Relaxed structures from a DFT study of the reaction SiCl3* + H* → SiCl2* + HCl(g) (elimination from an adsorbed fragment; the group's Cl leaves with the other site's H) at neighbouring atoms of two dimers in one row (Si-SiCl3 and Si-H) on otherwise H-covered Si(001)-2×1

They can include metastable forms and reference structures, such as a clean host or a free molecule. Learned potentials proposed many of the starting structures, and made any amorphous part.

A slab (Cl3H47Si113), relaxed in r2SCAN+rVV10 with the first 64 atoms held:
163
Lattice="15.3748 0 0 0 15.3748 0 0 0 25" pbc="T T F"
H 1.922 0.789 6
H 5.766 0.789 6
H 9.609 0.789 6
H 13.453 0.789 6
H 1.922 3.055 6
H 5.766 3.055 6
H 9.609 3.055 6
H 13.453 3.055 6
H 1.922 4.633 6
H 5.766 4.633 6
H 9.609 4.633 6
H 13.453 4.633 6
H 1.922 6.899 6
H 5.766 6.899 6
H 9.609 6.899 6
H 13.453 6.899 6
H 1.922 8.476 6
H 5.766 8.476 6
H 9.609 8.476 6
H 13.453 8.476 6
H 1.922 10.742 6
H 5.766 10.742 6
H 9.609 10.742 6
H 13.453 10.742 6
H 1.922 12.32 6
H 5.766 12.32 6
H 9.609 12.32 6
H 13.453 12.32 6
H 1.922 14.586 6
H 5.766 14.586 6
H 9.609 14.586 6
H 13.453 14.586 6
Si 1.922 1.922 6.968
Si 5.766 1.922 6.968
Si 9.609 1.922 6.968
Si 13.453 1.922 6.968
Si 1.922 5.766 6.968
Si 5.766 5.766 6.968
Si 9.609 5.766 6.968
Si 13.453 5.766 6.968
Si 1.922 9.609 6.968
Si 5.766 9.609 6.968
Si 9.609 9.609 6.968
Si 13.453 9.609 6.968
Si 1.922 13.453 6.968
Si 5.766 13.453 6.968
Si 9.609 13.453 6.968
Si 13.453 13.453 6.968
Si 0 1.922 8.327
Si 3.844 1.922 8.327
Si 7.687 1.922 8.327
Si 11.531 1.922 8.327
Si 0 5.766 8.327
Si 3.844 5.766 8.327
Si 7.687 5.766 8.327
Si 11.531 5.766 8.327
Si 0 9.609 8.327
Si 3.844 9.609 8.327
Si 7.687 9.609 8.327
Si 11.531 9.609 8.327
Si 0 13.453 8.327
Si 3.844 13.453 8.327
Si 7.687 13.453 8.327
Si 11.531 13.453 8.327
Si 3.877 0 9.684
Si 7.654 0 9.683
Si 11.568 0 9.681
Si 15.345 0 9.683
Si 3.875 3.844 9.684
Si 7.653 3.844 9.685
Si 11.565 3.843 9.682
Si 15.342 3.844 9.685
Si 3.876 7.687 9.686
Si 7.652 7.687 9.685
Si 11.563 7.687 9.684
Si 15.343 7.687 9.685
Si 3.875 11.531 9.684
Si 7.653 11.531 9.685
Si 11.565 11.531 9.682
Si 15.342 11.53 9.685
Si 1.924 0 10.959
Si 9.613 0 10.951
Si 1.922 3.844 10.96
Si 9.61 3.842 10.955
Si 1.922 7.687 10.962
Si 9.607 7.687 10.959
Si 1.922 11.53 10.96
Si 9.61 11.533 10.955
Si 5.765 0 11.126
Si 13.456 0 11.122
Si 5.763 3.844 11.127
Si 13.451 3.844 11.125
Si 5.764 7.688 11.131
Si 13.452 7.687 11.124
Si 5.763 11.531 11.127
Si 13.452 11.531 11.125
Si 1.924 1.922 12.275
Si 9.614 1.919 12.268
Si 1.922 5.765 12.278
Si 9.608 5.763 12.272
Si 1.923 9.61 12.279
Si 9.609 9.612 12.272
Si 1.924 13.453 12.275
Si 9.614 13.456 12.268
Si 5.765 1.922 12.528
Si 13.457 1.92 12.524
Si 5.755 5.764 12.533
Si 13.45 5.767 12.526
Si 5.755 9.61 12.533
Si 13.45 9.608 12.526
Si 5.765 13.453 12.528
Si 13.457 13.455 12.524
Si 0.111 1.921 13.767
Si 3.735 1.923 13.771
Si 7.802 1.918 13.758
Si 11.427 1.919 13.761
Si 7.792 5.746 13.761
Si 0.104 5.762 13.766
Si 3.729 5.768 13.783
Si 11.418 5.765 13.769
Si 0.104 9.612 13.765
Si 3.729 9.607 13.783
Si 7.792 9.629 13.761
Si 11.418 9.61 13.769
Si 0.111 13.453 13.767
Si 3.735 13.452 13.771
Si 7.802 13.457 13.758
Si 11.427 13.457 13.761
Si 0.718 0 14.987
Si 3.127 0 14.989
Si 8.409 0 14.983
Si 10.817 0 14.984
Si 0.714 3.843 14.988
Si 3.123 3.842 14.995
Si 8.418 3.829 14.987
Si 10.822 3.838 14.982
Si 0.7 7.687 14.982
Si 3.104 7.687 14.999
Si 8.397 7.688 14.952
Si 10.811 7.688 14.996
Si 0.714 11.531 14.988
Si 3.123 11.533 14.995
Si 8.418 11.546 14.986
Si 10.822 11.537 14.982
H 0.181 0 16.38
H 3.661 0.001 16.382
H 7.87 0 16.375
H 11.354 0 16.377
H 0.174 3.841 16.38
H 3.653 3.836 16.39
H 7.901 3.797 16.383
H 11.357 3.84 16.376
H 0.159 7.687 16.373
H 3.6 7.686 16.402
H 11.325 7.688 16.396
H 0.175 11.533 16.38
H 3.653 11.539 16.39
H 11.357 11.536 16.376
H 7.902 11.578 16.383
Si 7.335 7.693 17.038
Cl 6.104 9.327 17.239
Cl 6.118 6.052 17.257
Cl 8.653 7.711 18.604

A slab (Cl2H46Si113), relaxed in r2SCAN+rVV10 with the first 64 atoms held:
161
Lattice="15.3748 0 0 0 15.3748 0 0 0 25" pbc="T T F"
H 1.922 0.789 6
H 5.766 0.789 6
H 9.609 0.789 6
H 13.453 0.789 6
H 1.922 3.055 6
H 5.766 3.055 6
H 9.609 3.055 6
H 13.453 3.055 6
H 1.922 4.633 6
H 5.766 4.633 6
H 9.609 4.633 6
H 13.453 4.633 6
H 1.922 6.899 6
H 5.766 6.899 6
H 9.609 6.899 6
H 13.453 6.899 6
H 1.922 8.476 6
H 5.766 8.476 6
H 9.609 8.476 6
H 13.453 8.476 6
H 1.922 10.742 6
H 5.766 10.742 6
H 9.609 10.742 6
H 13.453 10.742 6
H 1.922 12.32 6
H 5.766 12.32 6
H 9.609 12.32 6
H 13.453 12.32 6
H 1.922 14.586 6
H 5.766 14.586 6
H 9.609 14.586 6
H 13.453 14.586 6
Si 1.922 1.922 6.968
Si 5.766 1.922 6.968
Si 9.609 1.922 6.968
Si 13.453 1.922 6.968
Si 1.922 5.766 6.968
Si 5.766 5.766 6.968
Si 9.609 5.766 6.968
Si 13.453 5.766 6.968
Si 1.922 9.609 6.968
Si 5.766 9.609 6.968
Si 9.609 9.609 6.968
Si 13.453 9.609 6.968
Si 1.922 13.453 6.968
Si 5.766 13.453 6.968
Si 9.609 13.453 6.968
Si 13.453 13.453 6.968
Si 0 1.922 8.327
Si 3.844 1.922 8.327
Si 7.687 1.922 8.327
Si 11.531 1.922 8.327
Si 0 5.766 8.327
Si 3.844 5.766 8.327
Si 7.687 5.766 8.327
Si 11.531 5.766 8.327
Si 0 9.609 8.327
Si 3.844 9.609 8.327
Si 7.687 9.609 8.327
Si 11.531 9.609 8.327
Si 0 13.453 8.327
Si 3.844 13.453 8.327
Si 7.687 13.453 8.327
Si 11.531 13.453 8.327
Si 3.877 0 9.685
Si 7.655 0 9.686
Si 11.565 -0.001 9.684
Si 15.343 0.001 9.684
Si 3.877 3.844 9.685
Si 7.653 3.844 9.685
Si 11.567 3.842 9.68
Si 15.346 3.844 9.684
Si 3.876 7.687 9.685
Si 7.654 7.687 9.686
Si 11.564 7.687 9.684
Si 15.344 7.686 9.683
Si 3.876 11.531 9.684
Si 7.651 11.531 9.684
Si 11.559 11.532 9.684
Si 15.341 11.533 9.681
Si 1.922 0.003 10.959
Si 1.925 3.847 10.961
Si 9.613 3.837 10.951
Si 1.922 7.687 10.961
Si 9.609 7.683 10.96
Si 1.92 11.535 10.955
Si 9.603 11.531 10.961
Si 9.61 15.373 10.96
Si 5.766 0.001 11.128
Si 13.454 0.002 11.124
Si 5.764 3.846 11.131
Si 13.455 3.84 11.12
Si 5.765 7.684 11.129
Si 13.454 7.686 11.121
Si 5.764 11.53 11.129
Si 13.452 11.538 11.118
Si 1.924 1.925 12.276
Si 9.613 1.92 12.272
Si 1.929 5.767 12.282
Si 9.617 5.757 12.268
Si 1.917 9.614 12.269
Si 9.607 9.61 12.278
Si 9.609 13.449 12.281
Si 1.921 13.455 12.273
Si 5.765 1.923 12.531
Si 13.454 1.922 12.527
Si 5.759 5.768 12.539
Si 13.456 5.76 12.518
Si 5.752 9.605 12.53
Si 13.456 9.616 12.51
Si 5.76 13.453 12.53
Si 13.454 13.456 12.525
Si 0.11 1.925 13.767
Si 3.734 1.927 13.772
Si 7.8 1.922 13.764
Si 11.424 1.924 13.767
Si 7.803 5.74 13.757
Si 0.105 5.763 13.761
Si 3.732 5.775 13.793
Si 11.43 5.755 13.761
Si 0.1 9.617 13.757
Si 3.721 9.612 13.77
Si 7.78 9.607 13.773
Si 11.433 9.619 13.752
Si 0.108 13.456 13.766
Si 3.73 13.456 13.77
Si 7.788 13.454 13.774
Si 11.426 13.457 13.769
Si 8.451 7.676 14.94
Si 0.716 0.003 14.987
Si 3.124 0.004 14.989
Si 8.407 0.003 14.989
Si 10.815 0.003 14.987
Si 0.715 3.846 14.989
Si 3.124 3.846 14.999
Si 8.412 3.833 14.998
Si 10.818 3.842 14.995
Si 0.689 7.693 14.973
Si 3.09 7.702 14.994
Si 10.855 7.693 14.964
Si 0.711 11.533 14.985
Si 3.12 11.535 14.989
Si 8.427 11.526 14.951
Si 10.827 11.531 14.985
H 0.179 0.001 16.38
H 3.659 0.001 16.383
H 7.872 0.007 16.382
H 11.35 0.002 16.381
H 0.172 3.846 16.38
H 3.653 3.836 16.395
H 7.868 3.823 16.385
H 11.361 3.843 16.385
H 0.15 7.695 16.365
H 3.567 7.741 16.402
H 11.373 7.705 16.362
H 0.172 11.53 16.377
H 3.654 11.531 16.383
H 11.364 11.523 16.377
Cl 5.971 6.341 17.191
Si 7.723 7.456 17.171
Cl 9.12 6.324 18.203

A slab (Cl2H46Si113), relaxed in r2SCAN+rVV10 with the first 64 atoms held:
161
Lattice="15.3748 0 0 0 15.3748 0 0 0 25" pbc="T T F"
H 1.922 0.789 6
H 5.766 0.789 6
H 9.609 0.789 6
H 13.453 0.789 6
H 1.922 3.055 6
H 5.766 3.055 6
H 9.609 3.055 6
H 13.453 3.055 6
H 1.922 4.633 6
H 5.766 4.633 6
H 9.609 4.633 6
H 13.453 4.633 6
H 1.922 6.899 6
H 5.766 6.899 6
H 9.609 6.899 6
H 13.453 6.899 6
H 1.922 8.476 6
H 5.766 8.476 6
H 9.609 8.476 6
H 13.453 8.476 6
H 1.922 10.742 6
H 5.766 10.742 6
H 9.609 10.742 6
H 13.453 10.742 6
H 1.922 12.32 6
H 5.766 12.32 6
H 9.609 12.32 6
H 13.453 12.32 6
H 1.922 14.586 6
H 5.766 14.586 6
H 9.609 14.586 6
H 13.453 14.586 6
Si 1.922 1.922 6.968
Si 5.766 1.922 6.968
Si 9.609 1.922 6.968
Si 13.453 1.922 6.968
Si 1.922 5.766 6.968
Si 5.766 5.766 6.968
Si 9.609 5.766 6.968
Si 13.453 5.766 6.968
Si 1.922 9.609 6.968
Si 5.766 9.609 6.968
Si 9.609 9.609 6.968
Si 13.453 9.609 6.968
Si 1.922 13.453 6.968
Si 5.766 13.453 6.968
Si 9.609 13.453 6.968
Si 13.453 13.453 6.968
Si 0 1.922 8.327
Si 3.844 1.922 8.327
Si 7.687 1.922 8.327
Si 11.531 1.922 8.327
Si 0 5.766 8.327
Si 3.844 5.766 8.327
Si 7.687 5.766 8.327
Si 11.531 5.766 8.327
Si 0 9.609 8.327
Si 3.844 9.609 8.327
Si 7.687 9.609 8.327
Si 11.531 9.609 8.327
Si 0 13.453 8.327
Si 3.844 13.453 8.327
Si 7.687 13.453 8.327
Si 11.531 13.453 8.327
Si 15.335 0 9.685
Si 3.88 3.847 9.693
Si 7.651 3.846 9.693
Si 11.545 3.85 9.699
Si 15.335 3.844 9.685
Si 3.874 7.681 9.678
Si 7.654 7.684 9.679
Si 11.583 7.674 9.667
Si 15.352 7.685 9.68
Si 3.874 11.537 9.678
Si 7.654 11.534 9.679
Si 11.583 11.544 9.666
Si 15.351 11.534 9.68
Si 3.879 15.371 9.693
Si 7.651 15.372 9.693
Si 11.545 15.369 9.699
Si 9.628 7.652 10.918
Si 9.628 11.567 10.918
Si 1.917 0.001 10.957
Si 1.917 3.842 10.957
Si 9.587 3.86 10.996
Si 1.927 7.688 10.961
Si 1.927 11.531 10.961
Si 9.587 15.358 10.996
Si 13.443 0.001 11.128
Si 13.443 3.843 11.128
Si 5.771 3.852 11.148
Si 5.758 7.674 11.114
Si 13.464 7.678 11.114
Si 5.758 11.544 11.114
Si 13.464 11.54 11.113
Si 5.771 15.366 11.148
Si 9.711 9.609 12.133
Si 1.916 1.922 12.275
Si 9.596 1.922 12.292
Si 1.913 5.764 12.272
Si 9.572 5.795 12.332
Si 1.947 9.609 12.279
Si 9.572 13.423 12.332
Si 1.913 13.455 12.272
Si 5.762 1.922 12.542
Si 13.442 1.922 12.532
Si 13.442 5.766 12.529
Si 5.744 9.609 12.474
Si 13.491 9.609 12.49
Si 13.442 13.453 12.529
Si 5.767 5.782 12.564
Si 5.767 13.437 12.564
Si 7.865 9.609 13.494
Si 11.463 9.609 13.692
Si 0.101 1.922 13.768
Si 3.725 1.922 13.773
Si 7.789 1.922 13.791
Si 11.412 1.922 13.781
Si 0.099 5.764 13.765
Si 3.719 5.766 13.771
Si 11.414 5.774 13.784
Si 0.122 9.609 13.752
Si 3.751 9.609 13.792
Si 11.414 13.445 13.784
Si 0.099 13.454 13.765
Si 3.719 13.452 13.771
Si 7.769 5.826 13.887
Si 7.769 13.393 13.887
Si 0.708 -0.001 14.988
Si 3.116 -0.001 14.991
Si 0.707 3.844 14.988
Si 3.116 3.844 14.992
Si 8.398 3.848 15.029
Si 10.809 3.848 15.004
Si 0.706 7.688 14.979
Si 3.11 7.683 14.994
Si 10.838 7.737 14.954
Si 8.44 7.874 14.971
Si 8.44 11.345 14.97
Si 0.706 11.53 14.979
Si 3.11 11.536 14.994
Si 10.838 11.482 14.954
Si 8.398 15.371 15.029
Si 10.809 15.37 15.004
H 11.373 7.784 16.347
H 11.374 11.435 16.346
H 7.887 0.04 16.431
H 0.169 3.845 16.38
H 3.65 3.846 16.385
H 7.887 3.803 16.431
H 11.353 3.846 16.395
H 0.163 7.697 16.369
H 3.613 7.654 16.397
H 0.164 11.521 16.369
H 3.613 11.565 16.397
H 0.169 15.373 16.38
H 3.65 15.373 16.385
H 11.352 15.373 16.395
Si 7.888 9.609 16.543
Cl 5.862 9.609 16.96
Cl 8.887 9.609 18.351
